Relaxed structures: F-43m ErAuSn(110) on Fm-3m NaBr(110)

3 cells of ErAuSn(110) on 4 of NaBr(110), with [1-1-2] along [1-10]; the film is strained by +2.8% and +2.8% in the plane and −2.4% along its normal. The learned potential PET-MAD placed the film on the substrate, for up to three pairs of terminations. DFT then relaxed up to 6 Å on each side of the interface, with the rest of the substrate held and the rest of the film rigid, and the same atoms of each slab alone.

The interface (30 Au, 36 Br, 30 Er, 36 Na and 30 Sn atoms), relaxed in r2SCAN+rVV10:
162
Lattice="8.3299 0 0 0 11.7803 0 0 0 53.76" pbc="T T F"
Br 0.007 2.943 6.579
Br 4.172 2.943 6.579
Br 0.007 8.834 6.579
Br 4.172 8.834 6.579
Na 4.161 0 6.808
Na 8.326 0 6.808
Na 4.161 5.89 6.808
Na 8.326 5.89 6.808
Na 2.09 2.946 8.611
Na 6.255 2.946 8.611
Na 2.09 8.836 8.611
Na 6.255 8.836 8.611
Br 2.081 -0.001 8.74
Br 6.246 -0.001 8.74
Br 2.081 5.889 8.74
Br 6.246 5.889 8.74
Na 4.162 -0.001 10.823
Na 8.327 -0.001 10.823
Br 0.001 2.944 10.772
Br 4.166 2.944 10.772
Na 4.162 5.889 10.823
Na 8.327 5.889 10.823
Br 0.001 8.834 10.772
Br 4.166 8.834 10.772
Br 2.083 0 12.876
Br 6.247 0 12.876
Na 2.083 2.945 12.876
Na 6.247 2.945 12.876
Br 2.083 5.89 12.876
Br 6.247 5.89 12.876
Na 2.083 8.835 12.876
Na 6.247 8.835 12.876
Na 0 0 14.958
Na 4.165 0 14.958
Br 0 2.945 14.958
Br 4.165 2.945 14.958
Na 0 5.89 14.958
Na 4.165 5.89 14.958
Br 0 8.835 14.958
Br 4.165 8.835 14.958
Br 2.083 0 17.041
Br 6.247 0 17.041
Na 2.083 2.945 17.041
Na 6.247 2.945 17.041
Br 2.083 5.89 17.041
Br 6.247 5.89 17.041
Na 2.083 8.835 17.041
Na 6.247 8.835 17.041
Na 4.178 5.871 19.143
Na 8.258 5.907 19.108
Br 4.175 8.83 19.14
Br 8.3 8.85 19.062
Na 4.17 11.776 19.127
Br 4.153 2.932 19.21
Br 8.315 2.913 19.164
Na 8.318 11.748 19.174
Br 2.012 5.905 20.972
Na 6.284 2.83 21.194
Na 2.103 8.81 21.16
Na 6.178 8.751 21.238
Br 2.164 0.145 21.296
Na 1.984 3.07 21.291
Br 6.17 11.734 21.266
Br 6.174 5.709 21.412
Br 0.009 8.799 22.948
Na 0.156 6.066 23.19
Na 0.132 11.492 23.263
Br 4.069 8.66 23.447
Na 4.141 11.677 23.477
Br 7.76 2.526 23.717
Br 2.49 4.577 24.209
Na 5.062 5.894 24.191
Er 7.233 1.228 26.227
Sn 7.151 7.19 26.218
Er 4.408 9.178 26.197
Sn 1.626 11.129 26.183
Au 4.521 0.213 26.371
Au 7.047 4.275 26.496
Au 1.599 8.263 26.456
Sn 4.586 2.958 26.57
Er 1.414 5.324 26.592
Au 0.2 0.226 28.605
Er 2.924 1.184 28.605
Sn 0.222 3.119 28.611
Au 2.989 4.127 28.605
Sn 3.05 7.132 28.592
Au 5.751 8.147 28.609
Er 0.154 9.123 28.599
Sn 5.805 11.051 28.625
Er 5.692 5.236 28.657
Au 4.375 0.237 30.892
Er 7.113 1.248 30.891
Sn 4.388 3.175 30.89
Au 7.152 4.164 30.892
Er 1.559 5.174 30.891
Sn 7.164 7.102 30.89
Au 1.598 8.091 30.892
Er 4.336 9.101 30.891
Sn 1.611 11.029 30.89
Au 0.21 0.237 33.176
Er 2.948 1.248 33.175
Sn 0.223 3.175 33.174
Au 2.987 4.164 33.176
Er 5.724 5.174 33.175
Sn 2.999 7.102 33.174
Au 5.763 8.091 33.176
Er 0.171 9.101 33.175
Sn 5.776 11.029 33.174
Au 4.375 0.237 35.461
Er 7.113 1.248 35.46
Sn 4.388 3.175 35.459
Au 7.152 4.164 35.461
Er 1.559 5.174 35.46
Sn 7.164 7.102 35.459
Au 1.598 8.091 35.461
Er 4.336 9.101 35.46
Sn 1.611 11.029 35.459
Au 0.21 0.237 37.745
Er 2.948 1.248 37.744
Sn 0.223 3.175 37.743
Au 2.987 4.164 37.745
Er 5.724 5.174 37.744
Sn 2.999 7.102 37.743
Au 5.763 8.091 37.745
Er 0.171 9.101 37.744
Sn 5.776 11.029 37.743
Au 4.375 0.237 40.029
Er 7.113 1.248 40.028
Sn 4.388 3.175 40.027
Au 7.152 4.164 40.029
Er 1.559 5.174 40.028
Sn 7.164 7.102 40.027
Au 1.598 8.091 40.029
Er 4.336 9.101 40.028
Sn 1.611 11.029 40.027
Au 0.21 0.237 42.313
Er 2.948 1.248 42.313
Sn 0.223 3.175 42.311
Au 2.987 4.164 42.313
Er 5.724 5.174 42.313
Sn 2.999 7.102 42.311
Au 5.763 8.091 42.313
Er 0.171 9.101 42.313
Sn 5.776 11.029 42.311
Au 4.399 0.221 44.62
Sn 4.411 3.158 44.65
Au 7.176 4.148 44.62
Sn 7.187 7.084 44.65
Au 1.622 8.074 44.62
Sn 1.634 11.011 44.65
Er 7.132 1.233 44.663
Er 1.579 5.16 44.663
Er 4.355 9.087 44.663
Au 0.139 0.279 46.923
Er 2.968 1.228 46.913
Au 2.916 4.206 46.923
Er 5.745 5.155 46.913
Au 5.693 8.133 46.923
Er 0.192 9.082 46.913
Sn 0.228 3.165 47.084
Sn 3.004 7.092 47.084
Sn 5.781 11.019 47.084

The strained slab of F-43m ErAuSn(110) alone (30 Au, 30 Er and 30 Sn atoms), relaxed in r2SCAN+rVV10:
90
Lattice="8.3299 0 0 0 11.7803 0 0 0 34.56" pbc="T T F"
Sn 4.338 3.185 6.869
Sn 7.114 7.112 6.868
Sn 1.561 11.038 6.869
Au 4.303 0.26 7.147
Er 7.073 1.252 7.069
Au 7.08 4.187 7.147
Er 1.52 5.179 7.069
Au 1.526 8.114 7.147
Er 4.296 9.106 7.069
Au 0.176 0.246 9.298
Er 2.908 1.257 9.285
Sn 0.216 3.159 9.28
Au 2.952 4.173 9.298
Er 5.684 5.184 9.285
Sn 2.993 7.086 9.28
Au 5.729 8.099 9.298
Er 0.131 9.11 9.285
Sn 5.769 11.012 9.28
Au 4.351 0.236 11.572
Er 7.088 1.246 11.571
Sn 4.363 3.174 11.57
Au 7.128 4.163 11.572
Er 1.535 5.173 11.571
Sn 7.14 7.101 11.57
Au 1.574 8.09 11.572
Er 4.312 9.1 11.571
Sn 1.587 11.028 11.57
Au 0.186 0.236 13.856
Er 2.923 1.246 13.855
Sn 0.198 3.174 13.854
Au 2.963 4.163 13.856
Er 5.7 5.173 13.855
Sn 2.975 7.101 13.854
Au 5.739 8.09 13.856
Er 0.147 9.1 13.855
Sn 5.752 11.028 13.854
Au 4.351 0.236 16.141
Er 7.088 1.246 16.14
Sn 4.363 3.174 16.139
Au 7.128 4.163 16.141
Er 1.535 5.173 16.14
Sn 7.14 7.101 16.139
Au 1.574 8.09 16.141
Er 4.312 9.1 16.14
Sn 1.587 11.028 16.139
Au 0.186 0.236 18.425
Er 2.923 1.246 18.424
Sn 0.198 3.174 18.423
Au 2.963 4.163 18.425
Er 5.7 5.173 18.424
Sn 2.975 7.101 18.423
Au 5.739 8.09 18.425
Er 0.147 9.1 18.424
Sn 5.752 11.028 18.423
Au 4.351 0.236 20.709
Er 7.088 1.246 20.708
Sn 4.363 3.174 20.707
Au 7.128 4.163 20.709
Er 1.535 5.173 20.708
Sn 7.14 7.101 20.707
Au 1.574 8.09 20.709
Er 4.312 9.1 20.708
Sn 1.587 11.028 20.707
Au 0.186 0.236 22.994
Er 2.923 1.246 22.993
Sn 0.198 3.174 22.991
Au 2.963 4.163 22.994
Er 5.7 5.173 22.993
Sn 2.975 7.101 22.991
Au 5.739 8.09 22.994
Er 0.147 9.1 22.993
Sn 5.752 11.028 22.991
Au 4.375 0.22 25.3
Er 7.108 1.232 25.342
Sn 4.386 3.156 25.33
Au 7.151 4.146 25.3
Er 1.554 5.159 25.342
Sn 7.163 7.083 25.33
Au 1.598 8.073 25.3
Er 4.331 9.086 25.342
Sn 1.61 11.01 25.33
Au 0.115 0.278 27.604
Er 2.944 1.227 27.593
Au 2.892 4.205 27.604
Er 5.721 5.154 27.593
Au 5.668 8.132 27.604
Er 0.167 9.08 27.593
Sn 0.203 3.164 27.764
Sn 2.98 7.091 27.764
Sn 5.756 11.018 27.764
